Relaxed structures: FrKAg2Te2

Superlattices of FrKAg2Te2 and FrKAu2Te2 were built with (0001) interfaces. Each has n planes of Ag and then n of Au, and n was varied. Indices refer to the conventional cell of the ordered crystal (P-3m1). Each stands free: its atoms and lattice relaxed, so the two kinds of layer share one in-plane lattice. The two pure crystals are given unstrained, in the same structure.

FrKAg2Te2 (P-3m1), relaxed in r2SCAN (VASP):
{"group": "P-3m1", "cell": {"a": 4.821, "c": 10.536}, "sites": [["Ag", "2d", "1/3", "2/3", 0.277], ["Fr", "1a", 0, 0, 0], ["K", "1b", 0, 0, 0.5], ["Te", "2d", "1/3", "2/3", 0.7254]]}

FrKAg2Te2 (P-3m1), relaxed in PBEsol (VASP):
{"group": "P-3m1", "cell": {"a": 4.747, "c": 10.427}, "sites": [["Ag", "2d", "1/3", "2/3", 0.2747], ["Fr", "1a", 0, 0, 0], ["K", "1b", 0, 0, 0.5], ["Te", "2d", "1/3", "2/3", 0.7283]]}

FrKAg2Te2 (P-3m1), relaxed in MS-B86bl (VASP):
{"group": "P-3m1", "cell": {"a": 4.812, "c": 10.995}, "sites": [["Ag", "2d", "1/3", "2/3", 0.2719], ["Fr", "1a", 0, 0, 0], ["K", "1b", 0, 0, 0.5], ["Te", "2d", "1/3", "2/3", 0.7305]]}

FrKAg2Te2 (P-3m1), relaxed in HSEsol (VASP):
{"group": "P-3m1", "cell": {"a": 4.76, "c": 10.437}, "sites": [["Ag", "2d", "1/3", "2/3", 0.2751], ["Fr", "1a", 0, 0, 0], ["K", "1b", 0, 0, 0.5], ["Te", "2d", "1/3", "2/3", 0.7281]]}

FrKAgAuTe2 (P3m1), 1 + 1 superlattice, relaxed in PBEsol (VASP):
{"group": "P3m1", "cell": {"a": 4.715, "c": 10.514}, "sites": [["Ag", "1b", "1/3", "2/3", 0.7267], ["Au", "1c", "2/3", "1/3", 0.2726], ["Fr", "1a", 0, 0, 0.0003], ["K", "1a", 0, 0, 0.5], ["Te", "1b", "1/3", "2/3", 0.271], ["Te", "1c", "2/3", "1/3", 0.7295]]}

FrKAgAuTe2 (P3m1), 1 + 1 superlattice, relaxed in MS-B86bl (VASP):
{"group": "P3m1", "cell": {"a": 4.759, "c": 11.091}, "sites": [["Ag", "1b", "1/3", "2/3", 0.7304], ["Au", "1c", "2/3", "1/3", 0.2692], ["Fr", "1a", 0, 0, 0.0002], ["K", "1a", 0, 0, 0.5002], ["Te", "1b", "1/3", "2/3", 0.2686], ["Te", "1c", "2/3", "1/3", 0.7315]]}

FrKAgAuTe2 (P3m1), 1 + 1 superlattice, relaxed in HSEsol (VASP):
{"group": "P3m1", "cell": {"a": 4.701, "c": 10.496}, "sites": [["Ag", "1b", "1/3", "2/3", 0.7266], ["Au", "1c", "2/3", "1/3", 0.2741], ["Fr", "1a", 0, 0, 0.0007], ["K", "1a", 0, 0, 0.4996], ["Te", "1b", "1/3", "2/3", 0.2698], ["Te", "1c", "2/3", "1/3", 0.7292]]}

FrKAgAuTe2 (P3m1), 1 + 1 superlattice, relaxed in HSE06 (VASP):
{"group": "P3m1", "cell": {"a": 4.767, "c": 10.724}, "sites": [["Ag", "1b", "1/3", "2/3", 0.7261], ["Au", "1c", "2/3", "1/3", 0.2747], ["Fr", "1a", 0, 0, 0.0006], ["K", "1a", 0, 0, 0.4996], ["Te", "1b", "1/3", "2/3", 0.2695], ["Te", "1c", "2/3", "1/3", 0.7295]]}

FrKAgAuTe2 (P-3m1), 2 + 2 superlattice, relaxed in PBEsol (VASP):
{"group": "P-3m1", "cell": {"a": 4.715, "c": 21.016}, "sites": [["Ag", "2d", "1/3", "2/3", 0.6129], ["Au", "2d", "1/3", "2/3", 0.1139], ["Fr", "2c", 0, 0, 0.2503], ["K", "1a", 0, 0, 0], ["K", "1b", 0, 0, 0.5], ["Te", "2d", "1/3", "2/3", 0.3857], ["Te", "2d", "1/3", "2/3", 0.8851]]}

FrKAgAuTe2 (P-3m1), 2 + 2 superlattice, relaxed in MS-B86bl (VASP):
{"group": "P-3m1", "cell": {"a": 4.76, "c": 22.167}, "sites": [["Ag", "2d", "1/3", "2/3", 0.6139], ["Au", "2d", "1/3", "2/3", 0.1156], ["Fr", "2c", 0, 0, 0.2506], ["K", "1a", 0, 0, 0], ["K", "1b", 0, 0, 0.5], ["Te", "2d", "1/3", "2/3", 0.3849], ["Te", "2d", "1/3", "2/3", 0.8839]]}

FrKAgAuTe2 (P-3m1), 2 + 2 superlattice, relaxed in HSE06 (VASP):
{"group": "P-3m1", "cell": {"a": 4.767, "c": 21.457}, "sites": [["Ag", "2d", "1/3", "2/3", 0.613], ["Au", "2d", "1/3", "2/3", 0.1128], ["Fr", "2c", 0, 0, 0.2496], ["K", "1a", 0, 0, 0], ["K", "1b", 0, 0, 0.5], ["Te", "2d", "1/3", "2/3", 0.3854], ["Te", "2d", "1/3", "2/3", 0.8844]]}

FrKAu2Te2 (P-3m1), relaxed in PBEsol (VASP):
{"group": "P-3m1", "cell": {"a": 4.689, "c": 10.57}, "sites": [["Au", "2d", "1/3", "2/3", 0.2724], ["Fr", "1a", 0, 0, 0], ["K", "1b", 0, 0, 0.5], ["Te", "2d", "1/3", "2/3", 0.7295]]}

FrKAu2Te2 (P-3m1), relaxed in MS-B86bl (VASP):
{"group": "P-3m1", "cell": {"a": 4.718, "c": 11.155}, "sites": [["Au", "2d", "1/3", "2/3", 0.2697], ["Fr", "1a", 0, 0, 0], ["K", "1b", 0, 0, 0.5], ["Te", "2d", "1/3", "2/3", 0.7316]]}

FrKAu2Te2 (P-3m1), relaxed in HSE06 (VASP):
{"group": "P-3m1", "cell": {"a": 4.712, "c": 10.778}, "sites": [["Au", "2d", "1/3", "2/3", 0.2741], ["Fr", "1a", 0, 0, 0], ["K", "1b", 0, 0, 0.5], ["Te", "2d", "1/3", "2/3", 0.7329]]}
